Relaxed point defects in Hf4As3SbO18 (Cm)

Each is one defect in a periodic cell, named by the atoms that it adds and removes. Nearby atoms may have rearranged, and its site needn't be the most stable one. Unless it was free, the lattice is the bulk crystal's, which may come from another functional.

One O vacancy (As9Hf12O53Sb3), relaxed in r2SCAN:
77
Lattice="6.9207 0 7.6126 14.0953 0 -0.2416 -21.143 10.3342 0.3625" pbc="T T T"
O 3.814 0.063 0.136
O -3.196 3.505 0.22
As 2.134 0.078 0.272
As -4.871 3.537 0.329
O -10.3 6.947 0.369
As -11.981 6.98 0.507
O 8.676 2.128 0.848
O 6.355 0.021 0.928
O 12.532 0.031 1.03
Hf 8.617 0.076 0.967
O -0.687 3.496 0.979
Hf 1.599 3.501 1.036
O 1.589 5.571 1.015
O 1.594 1.407 1.128
O -5.434 8.985 1.108
O 5.637 3.495 1.184
O -5.405 4.869 1.215
O -7.791 6.945 1.174
O -1.643 6.959 1.229
Hf -5.513 6.92 1.267
O -12.463 8.336 1.389
O 10.016 0.113 2.514
As 5.875 0.066 2.563
As -1.135 3.497 2.617
O 3.024 3.484 2.575
O -4.059 6.897 2.727
As -8.238 6.945 2.816
O 12.174 2.136 2.907
Hf 11.998 0.074 2.966
O 5.004 1.388 3.014
O 7.529 0.221 3.07
O 0.509 3.483 3.099
Hf 4.987 3.491 3.102
O -1.91 4.86 3.141
O 5.104 5.572 3.098
Hf -2.09 6.921 3.21
O -1.829 8.983 3.225
O -6.573 6.938 3.265
O -9.007 8.323 3.323
O 13.494 0.015 4.422
O 2.156 5.505 4.366
O 6.491 3.365 4.512
Hf 2.126 3.459 4.485
O -4.945 8.866 4.512
O 2.052 1.465 4.609
Hf -4.974 6.782 4.675
O -0.541 6.884 4.666
O -5.124 4.829 4.762
O -12.032 8.357 4.839
Hf -12.026 10.273 4.783
O 11.023 0.187 4.888
Sb 8.385 3.096 4.963
O 4.045 3.481 4.994
O -3.022 6.866 5.113
Sb 1.274 6.818 5.27
Sb -5.806 10.263 5.302
O 8.424 0.187 6.3
O 1.375 3.66 6.396
Hf 12.379 0.04 6.475
O 5.299 1.404 6.538
O 12.436 2.096 6.467
Hf 5.431 3.479 6.53
O 5.324 5.556 6.507
O -5.707 7.096 6.565
O 7.631 3.427 6.723
O -1.732 4.854 6.697
Hf -1.737 6.915 6.713
O -8.891 8.317 6.738
O -1.747 8.988 6.659
O 0.465 6.901 6.957
O -6.551 10.287 7.033
O 17.127 0.007 7.13
As 18.837 0.032 7.072
O 10.179 3.409 7.332
As 11.874 3.468 7.26
O 2.972 6.866 7.261
As 4.694 6.909 7.265
